Relaxed structures from a DFT study of I on O's site at the inversion domain boundary of the type IDB* on (10-10) in ZnO (P63mc)

They can include metastable forms and reference structures, such as a clean host or a free molecule. Learned potentials proposed many of the starting structures, and made any amorphous part.

A guest at one site (IO143Zn144, charge +1), relaxed in r2SCAN:
288
Lattice="9.7068 0 0 0 10.4233 0 0 0 33.7427" pbc="T T T"
O 3.279 3.202 0.737
O 9.663 3.202 0.737
Zn 0.017 5.194 0.837
Zn 3.219 5.194 0.837
O 3.29 8.416 0.821
O 9.653 8.416 0.821
Zn 3.31 10.371 0.804
Zn 6.471 10.397 0.842
Zn 9.632 10.371 0.804
O 6.471 3.203 0.855
Zn 6.471 5.178 0.856
O 6.471 8.419 0.856
Zn 1.618 2.348 1.226
O 1.618 0.469 1.735
O 1.618 5.949 1.721
Zn 1.618 7.939 1.682
O 4.861 0.622 1.801
O 8.081 0.622 1.801
Zn 4.847 2.602 1.784
Zn 8.095 2.602 1.784
O 4.84 5.775 1.81
O 8.102 5.775 1.81
Zn 4.869 7.751 1.779
Zn 8.073 7.751 1.779
I 1.618 3.304 3.634
O 4.897 8.419 3.638
O 8.045 8.419 3.638
Zn 4.909 10.375 3.637
Zn 8.033 10.375 3.637
O 4.896 3.207 3.679
O 8.046 3.207 3.679
Zn 4.836 5.201 3.693
Zn 8.106 5.201 3.693
Zn 1.618 5.935 3.669
O 1.618 8.371 3.663
Zn 1.618 10.404 3.666
O 6.471 0.62 4.637
Zn 6.471 2.595 4.644
O 6.471 5.794 4.622
Zn 6.471 7.761 4.62
O 3.277 0.464 4.654
O 9.666 0.464 4.654
O 3.295 5.963 4.655
O 9.647 5.963 4.655
Zn 3.314 7.953 4.662
Zn 9.628 7.953 4.662
Zn 3.639 2.352 4.891
Zn 9.303 2.352 4.891
O 6.471 3.228 6.509
Zn 3.251 5.226 6.494
Zn 6.471 5.217 6.515
Zn 9.691 5.226 6.494
O 3.238 8.435 6.546
O 6.471 8.435 6.475
O 9.704 8.435 6.546
Zn 6.471 10.416 6.527
O 3.298 3.231 6.576
O 9.644 3.231 6.576
Zn 3.237 10.393 6.609
Zn 9.705 10.393 6.609
O 1.618 0.643 7.427
O 4.866 0.623 7.44
O 8.076 0.623 7.44
Zn 1.618 2.672 7.432
O 1.618 5.767 7.409
O 4.859 5.804 7.431
O 8.083 5.804 7.431
Zn 1.618 7.793 7.427
Zn 4.875 7.827 7.434
Zn 8.067 7.827 7.434
Zn 4.906 2.662 7.533
Zn 8.036 2.662 7.533
Zn 4.858 0.623 9.431
Zn 8.084 0.623 9.431
Zn 1.618 0.665 9.417
O 1.618 2.686 9.388
Zn 1.618 5.826 9.399
Zn 4.854 5.851 9.414
Zn 8.088 5.851 9.414
O 1.618 7.853 9.378
O 4.857 7.878 9.385
O 8.086 7.878 9.385
O 4.866 2.651 9.457
O 8.076 2.651 9.457
O 0.008 0.029 10.3
O 3.227 0.029 10.3
O 6.471 0.022 10.322
Zn 0.005 3.272 10.331
Zn 3.23 3.272 10.331
O 3.237 5.246 10.304
O 9.705 5.246 10.304
O 6.471 5.252 10.313
Zn 0.007 8.472 10.298
Zn 3.229 8.472 10.298
Zn 6.471 8.468 10.318
Zn 6.471 3.28 10.376
Zn 0.001 0.661 12.188
Zn 3.234 0.661 12.188
Zn 6.471 0.662 12.203
O 0.004 2.634 12.183
O 3.232 2.634 12.183
O 6.471 2.633 12.216
Zn 0.001 5.881 12.187
Zn 3.234 5.881 12.187
Zn 6.471 5.88 12.2
O 6.471 7.849 12.178
O 0 7.853 12.162
O 3.235 7.853 12.162
O 1.618 0.028 13.097
O 4.849 0.027 13.099
O 8.094 0.027 13.099
Zn 1.618 3.266 13.12
Zn 4.844 3.265 13.127
Zn 8.099 3.265 13.127
O 1.618 5.242 13.094
O 4.849 5.241 13.097
O 8.093 5.241 13.097
Zn 1.618 8.475 13.104
Zn 4.849 8.475 13.108
Zn 8.093 8.475 13.108
Zn 1.618 0.656 14.973
Zn 4.852 0.655 14.976
Zn 8.091 0.655 14.976
O 1.618 2.631 14.972
O 4.85 2.63 14.978
O 8.092 2.63 14.978
Zn 1.618 5.869 14.972
Zn 4.852 5.869 14.975
Zn 8.09 5.869 14.975
O 1.618 7.844 14.96
O 4.852 7.844 14.964
O 8.09 7.844 14.964
O 0.002 0.024 15.892
O 3.234 0.024 15.892
O 6.471 0.025 15.89
Zn 0.002 3.262 15.907
Zn 3.233 3.262 15.907
Zn 6.471 3.261 15.904
O 0.001 5.238 15.89
O 3.234 5.238 15.89
O 6.471 5.237 15.889
Zn 0.001 8.473 15.898
Zn 3.234 8.473 15.898
Zn 6.471 8.472 15.897
Zn 0 0.656 17.762
Zn 3.235 0.656 17.762
Zn 6.471 0.656 17.76
O 0.001 2.631 17.764
O 3.235 2.631 17.764
O 6.471 2.632 17.762
Zn 0 5.869 17.761
Zn 3.235 5.869 17.761
Zn 6.471 5.869 17.76
O 0 7.844 17.757
O 3.235 7.844 17.757
O 6.471 7.844 17.756
O 1.618 0.028 18.684
O 4.854 0.028 18.683
O 8.089 0.028 18.683
Zn 1.618 3.265 18.689
Zn 4.854 3.265 18.687
Zn 8.089 3.265 18.687
O 1.618 5.24 18.683
O 4.853 5.24 18.682
O 8.089 5.24 18.682
Zn 1.618 8.476 18.686
Zn 4.854 8.476 18.685
Zn 8.089 8.476 18.685
Zn 1.618 0.662 20.55
Zn 4.853 0.662 20.549
Zn 8.089 0.662 20.549
Zn 1.618 5.875 20.549
Zn 4.853 5.875 20.548
Zn 8.089 5.875 20.548
O 4.853 7.851 20.55
O 8.089 7.851 20.55
O 1.618 2.638 20.552
O 4.853 2.638 20.551
O 8.089 2.638 20.551
O 1.618 7.851 20.55
O 0 0.037 21.475
O 3.236 0.037 21.475
O 6.471 0.037 21.475
Zn 0 3.277 21.466
Zn 3.235 3.277 21.466
Zn 6.471 3.277 21.465
O 0 5.249 21.474
O 3.235 5.249 21.474
O 6.471 5.249 21.473
Zn 0 8.488 21.467
Zn 3.236 8.488 21.467
Zn 6.471 8.489 21.466
Zn 0.001 0.667 23.344
Zn 3.235 0.667 23.344
Zn 6.471 0.667 23.344
O 0.002 2.644 23.336
O 3.233 2.644 23.336
O 6.471 2.644 23.336
Zn 0.001 5.88 23.343
Zn 3.234 5.88 23.342
Zn 6.471 5.881 23.342
O 0.001 7.857 23.339
O 3.234 7.857 23.339
O 6.471 7.858 23.339
Zn 1.618 3.252 24.235
Zn 4.852 3.254 24.227
Zn 8.091 3.254 24.227
Zn 1.618 8.462 24.24
Zn 4.853 8.462 24.236
Zn 8.09 8.462 24.236
O 1.618 0.065 24.256
O 4.853 0.065 24.253
O 8.09 0.065 24.253
O 1.618 5.278 24.255
O 4.853 5.279 24.25
O 8.089 5.279 24.25
Zn 1.618 0.031 26.215
Zn 4.85 0.031 26.211
Zn 8.092 0.031 26.211
O 1.618 3.217 26.207
O 4.849 3.217 26.198
O 8.094 3.217 26.198
Zn 1.618 5.245 26.214
Zn 4.852 5.245 26.209
Zn 8.091 5.245 26.209
O 1.618 8.427 26.213
O 4.85 8.427 26.21
O 8.092 8.427 26.21
O 0 0.631 27.131
O 3.235 0.631 27.131
O 6.471 0.63 27.122
Zn 0 2.609 27.095
Zn 3.236 2.609 27.095
Zn 6.471 2.607 27.073
O -0.001 5.842 27.131
O 3.236 5.842 27.131
O 6.471 5.845 27.121
Zn 0 7.82 27.107
Zn 3.235 7.82 27.107
Zn 6.471 7.821 27.097
O 3.238 3.227 28.983
O 6.471 3.233 28.952
O 9.704 3.227 28.983
Zn 3.238 5.2 28.987
Zn 6.471 5.204 28.976
Zn 9.704 5.2 28.987
O 0.001 8.436 28.996
O 3.235 8.436 28.996
O 6.471 8.438 28.985
Zn 0 10.408 28.985
Zn 3.236 10.408 28.985
Zn 6.471 10.408 28.974
O 1.618 0.614 29.923
O 4.856 0.618 29.917
O 8.086 0.618 29.917
Zn 1.618 2.589 29.875
Zn 4.869 2.594 29.865
Zn 8.073 2.594 29.865
O 1.618 5.829 29.921
O 4.857 5.832 29.92
O 8.085 5.832 29.92
Zn 1.618 7.805 29.907
Zn 4.857 7.807 29.899
Zn 8.085 7.807 29.899
O 4.898 3.229 31.739
O 8.044 3.229 31.739
O 1.618 3.21 31.764
Zn 1.618 5.192 31.771
Zn 4.869 5.204 31.774
Zn 8.074 5.204 31.774
O 1.618 8.422 31.797
O 4.861 8.428 31.783
O 8.081 8.428 31.783
Zn 1.618 10.396 31.773
Zn 4.865 10.4 31.764
Zn 8.077 10.4 31.764
Zn 3.286 2.589 32.586
Zn 9.657 2.589 32.586
O 3.24 0.614 32.709
O 6.471 0.605 32.732
O 9.703 0.614 32.709
Zn 6.471 2.584 32.717
O 3.24 5.806 32.716
O 6.471 5.824 32.748
O 9.703 5.806 32.716
Zn 3.246 7.778 32.684
Zn 6.471 7.801 32.716
Zn 9.696 7.778 32.684

A guest at one site (IO143Zn144, charge +1), relaxed in r2SCAN:
288
Lattice="9.7068 0 0 0 10.4233 0 0 0 33.7427" pbc="T T T"
Zn 3.642 10.15 0.592
Zn 9.302 10.151 0.593
O 3.295 3.322 0.827
O 9.648 3.322 0.827
Zn 3.315 5.313 0.814
Zn 9.628 5.313 0.814
O 3.276 8.258 0.832
O 9.667 8.258 0.832
O 6.472 8.406 0.848
Zn 6.471 10.386 0.834
O 6.472 3.155 0.857
Zn 6.472 5.125 0.855
O 4.899 0.575 1.807
O 8.044 0.575 1.807
Zn 4.838 2.568 1.793
Zn 8.105 2.568 1.793
Zn 1.618 3.301 1.816
O 1.618 5.736 1.821
O 4.897 5.784 1.843
O 8.046 5.784 1.843
Zn 4.908 7.739 1.847
Zn 8.035 7.74 1.847
Zn 1.618 7.769 1.822
I 1.619 0.669 1.855
O 4.841 3.15 3.674
O 8.102 3.15 3.674
Zn 4.869 5.127 3.706
Zn 8.074 5.127 3.707
O 1.618 8.271 3.749
O 4.861 8.42 3.68
O 8.082 8.42 3.68
Zn 4.847 10.401 3.705
Zn 8.096 10.401 3.705
O 1.618 3.322 3.764
Zn 1.618 5.311 3.804
Zn 1.618 10.151 4.269
O 6.472 0.581 4.628
Zn 0.016 2.568 4.643
Zn 3.22 2.568 4.643
Zn 6.472 2.553 4.623
O 6.472 5.796 4.628
Zn 6.471 7.771 4.631
O 3.289 5.792 4.664
O 9.654 5.792 4.664
Zn 3.31 7.744 4.67
Zn 9.633 7.744 4.67
O 3.28 0.581 4.751
O 9.663 0.581 4.751
O 3.241 3.199 6.508
O 6.471 3.215 6.475
O 9.702 3.199 6.508
Zn 6.472 5.195 6.523
O 3.241 8.431 6.507
O 6.471 8.421 6.482
O 9.702 8.431 6.506
Zn 6.471 10.402 6.519
Zn 3.246 5.174 6.558
Zn 9.697 5.174 6.558
Zn 3.284 10.407 6.658
Zn 9.659 10.407 6.658
Zn 1.618 2.619 7.432
Zn 4.869 2.628 7.432
Zn 8.074 2.628 7.432
O 1.618 5.8 7.421
O 4.862 5.801 7.435
O 8.081 5.801 7.435
Zn 1.618 7.824 7.421
Zn 4.866 7.825 7.43
Zn 8.077 7.826 7.429
O 1.618 0.583 7.457
O 4.9 0.601 7.478
O 8.043 0.601 7.478
Zn 1.618 0.658 9.442
O 1.618 2.677 9.385
O 4.857 2.687 9.387
O 8.086 2.687 9.387
Zn 1.618 5.86 9.407
Zn 4.857 5.857 9.415
Zn 8.086 5.857 9.415
O 1.618 7.886 9.374
O 4.856 7.885 9.38
O 8.087 7.885 9.38
Zn 4.869 0.664 9.451
Zn 8.074 0.664 9.451
O 3.24 0.043 10.313
O 6.471 0.039 10.341
O 9.703 0.043 10.313
Zn 0 3.283 10.304
Zn 3.236 3.283 10.304
Zn 6.471 3.285 10.315
O 0.002 5.259 10.302
O 3.234 5.259 10.302
O 6.471 5.26 10.313
Zn 0 8.488 10.297
Zn 3.236 8.488 10.297
Zn 6.471 8.486 10.307
Zn 0 0.678 12.194
Zn 3.237 0.678 12.194
Zn 6.471 0.68 12.213
O 0 2.65 12.165
O 3.236 2.65 12.165
O 6.471 2.652 12.174
Zn 0.001 5.891 12.183
Zn 3.235 5.891 12.183
Zn 6.471 5.891 12.193
O 0 7.863 12.161
O 3.236 7.863 12.161
O 6.471 7.862 12.17
O 1.618 0.04 13.097
O 4.849 0.039 13.105
O 8.093 0.039 13.105
Zn 1.618 3.276 13.101
Zn 4.851 3.277 13.105
Zn 8.092 3.277 13.105
O 1.618 5.252 13.091
O 4.851 5.253 13.094
O 8.092 5.253 13.094
Zn 1.618 8.487 13.098
Zn 4.852 8.486 13.101
Zn 8.091 8.486 13.101
Zn 1.618 0.667 14.97
Zn 4.852 0.667 14.976
Zn 8.091 0.667 14.976
O 1.618 2.642 14.959
O 4.853 2.643 14.962
O 8.09 2.643 14.962
Zn 1.618 5.878 14.965
Zn 4.853 5.878 14.968
Zn 8.09 5.878 14.968
O 1.618 7.853 14.956
O 4.853 7.853 14.96
O 8.09 7.853 14.96
O 0.002 0.033 15.889
O 3.234 0.033 15.889
O 6.471 0.034 15.889
Zn 0.001 3.271 15.893
Zn 3.235 3.271 15.893
Zn 6.471 3.271 15.893
O 0.001 5.246 15.886
O 3.235 5.246 15.886
O 6.471 5.246 15.886
Zn 0.001 8.481 15.891
Zn 3.235 8.481 15.891
Zn 6.471 8.481 15.89
Zn 0.001 0.664 17.756
Zn 3.236 0.664 17.756
Zn 6.472 0.664 17.756
O 0 2.64 17.754
O 3.236 2.64 17.754
O 6.472 2.64 17.754
Zn 0 5.875 17.754
Zn 3.236 5.875 17.754
Zn 6.472 5.875 17.754
O 0 7.85 17.752
O 3.236 7.85 17.752
O 6.472 7.851 17.752
O 1.618 0.033 18.678
O 4.854 0.033 18.678
O 8.09 0.033 18.678
Zn 1.618 3.271 18.679
Zn 4.854 3.271 18.679
Zn 8.089 3.271 18.679
O 1.618 5.246 18.679
O 4.854 5.246 18.679
O 8.089 5.246 18.679
Zn 1.618 8.481 18.677
Zn 4.854 8.481 18.678
Zn 8.089 8.481 18.678
Zn 1.618 0.667 20.54
Zn 4.854 0.666 20.541
Zn 8.089 0.666 20.541
O 1.618 2.643 20.546
O 4.854 2.643 20.547
O 8.089 2.643 20.547
Zn 1.618 5.878 20.542
Zn 4.854 5.878 20.543
Zn 8.089 5.878 20.543
O 1.618 7.853 20.544
O 4.854 7.854 20.545
O 8.089 7.854 20.545
O 0.001 0.039 21.466
O 3.235 0.039 21.466
O 6.472 0.039 21.467
Zn 0.001 3.279 21.46
Zn 3.236 3.28 21.46
Zn 6.472 3.279 21.461
O 0.001 5.251 21.471
O 3.236 5.251 21.471
O 6.472 5.251 21.471
Zn 0.001 8.49 21.458
Zn 3.236 8.49 21.458
Zn 6.472 8.491 21.458
Zn 0.003 0.67 23.33
Zn 3.233 0.67 23.33
Zn 6.472 0.669 23.333
O 0.002 2.647 23.335
O 3.234 2.647 23.335
O 6.472 2.646 23.337
Zn 0.002 5.878 23.338
Zn 3.235 5.878 23.338
Zn 6.472 5.878 23.338
O 0.002 7.855 23.332
O 3.234 7.855 23.332
O 6.472 7.855 23.333
O 1.618 0.062 24.243
O 4.851 0.062 24.236
O 8.092 0.062 24.236
Zn 1.618 3.252 24.234
Zn 4.852 3.251 24.231
Zn 8.091 3.251 24.231
Zn 1.618 8.459 24.23
Zn 4.853 8.46 24.225
Zn 8.09 8.46 24.225
O 1.618 5.278 24.255
O 4.853 5.277 24.251
O 8.09 5.277 24.251
Zn 1.618 0.031 26.196
Zn 4.844 0.033 26.189
Zn 8.099 0.033 26.189
O 1.618 3.215 26.21
O 4.849 3.215 26.207
O 8.095 3.215 26.207
Zn 1.618 5.242 26.211
Zn 4.85 5.242 26.206
Zn 8.093 5.242 26.206
O 1.618 8.425 26.207
O 4.851 8.427 26.202
O 8.093 8.427 26.202
O 0.004 0.628 27.117
O 3.233 0.628 27.117
O 6.472 0.633 27.081
Zn 0.003 2.607 27.103
Zn 3.234 2.607 27.103
Zn 6.472 2.61 27.089
O 0.001 5.838 27.133
O 3.236 5.838 27.133
O 6.472 5.838 27.12
Zn 0 7.816 27.096
Zn 3.236 7.816 27.096
Zn 6.472 7.814 27.081
Zn 6.472 10.391 28.913
O 0.007 3.215 28.997
O 3.23 3.215 28.997
O 6.472 3.218 28.981
Zn 0.001 5.187 28.984
Zn 3.235 5.187 28.984
Zn 6.472 5.187 28.968
O 3.238 8.423 28.993
O 6.472 8.422 28.978
O 9.705 8.423 28.993
Zn 0.009 10.395 28.963
Zn 3.227 10.395 28.963
O 1.618 0.599 29.915
O 4.867 0.611 29.855
O 8.077 0.611 29.855
Zn 1.618 2.575 29.911
Zn 4.856 2.588 29.892
Zn 8.087 2.588 29.892
O 1.618 5.812 29.928
O 4.859 5.809 29.92
O 8.084 5.81 29.92
Zn 1.618 7.789 29.894
Zn 4.86 7.782 29.889
Zn 8.083 7.782 29.889
Zn 4.906 10.382 31.671
Zn 8.037 10.382 31.671
O 1.618 3.156 31.813
O 4.86 3.181 31.784
O 8.083 3.181 31.784
Zn 1.618 5.129 31.764
Zn 4.873 5.152 31.763
Zn 8.07 5.152 31.763
O 1.618 8.428 31.784
O 4.867 8.409 31.781
O 8.076 8.409 31.781
Zn 1.618 10.405 31.77
O 3.298 0.58 32.644
O 9.646 0.58 32.644
Zn 0.001 7.743 32.637
Zn 3.235 7.743 32.638
O 6.471 0.573 32.711
Zn 3.251 2.574 32.739
Zn 6.472 2.56 32.716
Zn 9.692 2.574 32.739
O 3.239 5.788 32.677
O 6.472 5.783 32.745
O 9.705 5.788 32.677
Zn 6.472 7.758 32.717

A guest at one site (IO143Zn144, charge +1), relaxed in r2SCAN:
288
Lattice="9.7068 0 0 0 10.4233 0 0 0 33.7427" pbc="T T T"
I 0 3.282 0.829
O 3.279 8.396 0.84
O 6.428 8.395 0.84
Zn 3.29 10.352 0.834
Zn 6.417 10.352 0.834
O 3.281 3.186 0.876
O 6.425 3.186 0.876
Zn 3.22 5.179 0.891
Zn 6.487 5.179 0.891
Zn 0 5.913 0.868
O 0 8.348 0.863
Zn 0 10.38 0.862
O 4.853 0.596 1.834
O 4.854 5.768 1.826
Zn 4.853 7.738 1.828
O 1.659 0.447 1.851
O 8.048 0.447 1.851
Zn 4.853 2.575 1.85
O 1.678 5.935 1.856
O 8.03 5.935 1.856
Zn 1.697 7.926 1.87
Zn 8.01 7.926 1.869
Zn 2.023 2.339 2.091
Zn 7.684 2.338 2.09
O 4.853 3.19 3.715
Zn 1.634 5.191 3.688
Zn 4.854 5.177 3.712
Zn 8.073 5.191 3.688
O 1.62 8.405 3.749
O 4.853 8.401 3.681
O 8.086 8.405 3.749
Zn 4.853 10.376 3.711
O 1.68 3.196 3.781
O 8.027 3.196 3.781
Zn 1.617 10.36 3.792
Zn 8.09 10.36 3.792
O 0 0.623 4.642
O 3.249 0.603 4.646
O 6.457 0.603 4.646
Zn 0 2.596 4.648
O 0 5.773 4.61
O 3.242 5.799 4.64
O 6.465 5.799 4.64
Zn 0 7.743 4.656
Zn 3.255 7.768 4.657
Zn 6.451 7.768 4.657
Zn 3.288 2.573 4.751
Zn 6.419 2.573 4.75
O 0 3.226 6.504
Zn 0 5.205 6.521
Zn 3.236 5.219 6.541
Zn 6.47 5.219 6.541
O 0 8.44 6.492
O 3.241 8.437 6.501
O 6.466 8.437 6.501
Zn 0 10.419 6.542
Zn 3.243 10.413 6.55
Zn 6.464 10.413 6.55
O 3.247 3.24 6.566
O 6.459 3.24 6.566
O 1.619 0.605 7.425
O 4.853 0.607 7.442
O 8.087 0.605 7.425
Zn 1.607 2.636 7.442
Zn 8.099 2.636 7.442
O 1.611 5.821 7.417
O 4.853 5.823 7.432
O 8.096 5.821 7.417
Zn 1.616 7.848 7.421
Zn 4.853 7.848 7.438
Zn 8.09 7.848 7.422
Zn 4.853 2.639 7.493
Zn 1.618 0.642 9.408
Zn 4.853 0.632 9.426
Zn 8.089 0.642 9.408
O 1.615 2.667 9.392
O 4.853 2.657 9.431
O 8.091 2.667 9.392
Zn 1.615 5.858 9.398
Zn 4.853 5.858 9.412
Zn 8.091 5.858 9.398
O 1.617 7.884 9.375
O 4.853 7.885 9.388
O 8.089 7.884 9.375
O 0 0.038 10.299
O 3.23 0.034 10.306
O 6.477 0.034 10.306
Zn 0 3.276 10.309
Zn 3.226 3.276 10.316
Zn 6.48 3.276 10.316
O 0 5.253 10.295
O 3.231 5.253 10.297
O 6.475 5.253 10.297
Zn 0 8.484 10.296
Zn 3.231 8.481 10.302
Zn 6.475 8.481 10.302
Zn 0 0.671 12.178
Zn 3.234 0.672 12.184
Zn 6.473 0.672 12.184
O 0 2.644 12.168
O 3.232 2.644 12.175
O 6.474 2.644 12.175
Zn 0 5.885 12.175
Zn 3.234 5.883 12.178
Zn 6.472 5.883 12.179
O 0 7.857 12.159
O 3.234 7.855 12.164
O 6.472 7.855 12.164
O 1.616 0.034 13.091
O 4.853 0.035 13.089
O 8.091 0.034 13.091
Zn 1.615 3.272 13.104
Zn 4.853 3.27 13.1
Zn 8.092 3.272 13.104
O 1.616 5.248 13.088
O 4.853 5.247 13.086
O 8.09 5.248 13.088
Zn 1.616 8.482 13.096
Zn 4.853 8.482 13.095
Zn 8.09 8.482 13.096
Zn 1.617 0.662 14.962
Zn 4.853 0.662 14.962
Zn 8.089 0.662 14.962
O 1.617 2.637 14.96
O 4.853 2.637 14.959
O 8.09 2.637 14.96
Zn 1.617 5.875 14.96
Zn 4.853 5.874 14.959
Zn 8.089 5.875 14.96
O 1.617 7.85 14.955
O 4.853 7.849 14.955
O 8.089 7.85 14.955
O 0 0.03 15.883
O 3.235 0.031 15.882
O 6.471 0.031 15.882
Zn 0 3.268 15.888
Zn 3.236 3.267 15.886
Zn 6.471 3.267 15.886
O 0 5.243 15.88
O 3.236 5.243 15.88
O 6.471 5.243 15.88
Zn 0 8.479 15.885
Zn 3.236 8.478 15.884
Zn 6.471 8.478 15.884
Zn 0 0.661 17.748
Zn 3.235 0.661 17.748
Zn 6.471 0.661 17.748
O 0 2.637 17.749
O 3.235 2.637 17.749
O 6.471 2.637 17.749
Zn 0 5.874 17.746
Zn 3.236 5.874 17.746
Zn 6.471 5.874 17.746
O 0 7.849 17.748
O 3.236 7.849 17.748
O 6.471 7.849 17.748
O 1.618 0.033 18.675
O 4.853 0.033 18.674
O 8.089 0.033 18.675
Zn 1.617 3.27 18.67
Zn 4.853 3.27 18.669
Zn 8.089 3.27 18.67
O 1.618 5.245 18.673
O 4.853 5.245 18.673
O 8.089 5.245 18.673
Zn 1.618 8.481 18.671
Zn 4.853 8.481 18.671
Zn 8.089 8.481 18.671
Zn 1.617 0.666 20.537
Zn 4.853 0.667 20.536
Zn 8.09 0.666 20.537
O 1.616 2.642 20.537
O 4.853 2.643 20.537
O 8.091 2.642 20.537
Zn 1.616 5.879 20.535
Zn 4.853 5.879 20.535
Zn 8.091 5.879 20.535
O 1.617 7.855 20.541
O 4.853 7.855 20.541
O 8.09 7.855 20.541
Zn 3.234 3.281 21.444
Zn 6.473 3.281 21.444
O 0 0.041 21.469
O 3.235 0.041 21.466
O 6.472 0.041 21.466
Zn 0 3.28 21.451
O 0 5.253 21.468
O 3.235 5.253 21.463
O 6.472 5.253 21.463
Zn 0 8.492 21.455
Zn 3.235 8.493 21.451
Zn 6.472 8.493 21.451
Zn 0 0.669 23.335
Zn 3.234 0.669 23.332
Zn 6.473 0.669 23.332
O 0 2.647 23.326
O 3.231 2.646 23.318
O 6.476 2.646 23.318
Zn 0 5.883 23.333
Zn 3.232 5.885 23.327
Zn 6.475 5.885 23.327
O 0 7.86 23.331
O 3.233 7.861 23.327
O 6.474 7.861 23.328
O 4.854 0.066 24.243
Zn 1.618 3.257 24.214
Zn 4.854 3.262 24.191
Zn 8.089 3.257 24.214
O 1.618 5.281 24.248
O 4.853 5.286 24.236
O 8.089 5.281 24.248
Zn 1.617 8.463 24.227
Zn 4.854 8.462 24.217
Zn 8.09 8.463 24.227
O 1.618 0.067 24.251
O 8.089 0.066 24.251
Zn 1.618 0.022 26.206
Zn 4.853 0.021 26.196
Zn 8.089 0.022 26.206
O 1.62 3.208 26.191
O 4.854 3.211 26.161
O 8.087 3.208 26.191
Zn 1.62 5.238 26.204
Zn 4.853 5.238 26.191
Zn 8.087 5.238 26.205
O 1.617 8.419 26.206
O 4.853 8.419 26.194
O 8.09 8.419 26.206
O 0 0.615 27.13
O 3.239 0.618 27.123
O 6.468 0.618 27.123
Zn 0 2.593 27.063
Zn 3.25 2.596 27.054
Zn 6.457 2.596 27.054
O 0 5.83 27.125
O 3.24 5.833 27.123
O 6.467 5.833 27.123
Zn 0 7.808 27.096
Zn 3.239 7.81 27.088
Zn 6.468 7.81 27.088
O 3.281 3.22 28.937
O 6.426 3.22 28.937
O 0 3.201 28.962
Zn 0 5.179 28.976
Zn 3.251 5.191 28.978
Zn 6.456 5.192 28.978
O 0 8.412 28.997
O 3.243 8.417 28.982
O 6.464 8.417 28.982
Zn 0 10.382 28.979
Zn 3.247 10.386 28.97
Zn 6.46 10.386 28.97
Zn 1.668 2.578 29.781
Zn 8.039 2.578 29.781
O 1.622 0.603 29.91
O 4.853 0.594 29.932
O 8.085 0.603 29.91
Zn 4.854 2.573 29.912
O 1.622 5.794 29.915
O 4.854 5.813 29.947
O 8.085 5.794 29.915
Zn 1.629 7.767 29.881
Zn 4.854 7.79 29.913
Zn 8.078 7.767 29.881
O 1.662 3.186 31.677
O 8.045 3.186 31.677
Zn 1.693 10.354 31.746
Zn 8.014 10.354 31.746
O 4.853 3.187 31.795
Zn 1.602 5.178 31.779
Zn 4.854 5.161 31.798
Zn 8.105 5.178 31.779
O 1.672 8.399 31.763
O 4.853 8.403 31.798
O 8.035 8.399 31.763
Zn 4.853 10.381 31.785
Zn 0 2.331 32.162
Zn 0 7.921 32.625
O 0 0.452 32.676
O 3.243 0.604 32.743
O 6.464 0.604 32.743
Zn 3.23 2.584 32.724
Zn 6.477 2.584 32.724
O 0 5.931 32.663
Zn 3.252 7.734 32.722
Zn 6.455 7.734 32.722
O 3.223 5.758 32.752
O 6.484 5.758 32.752
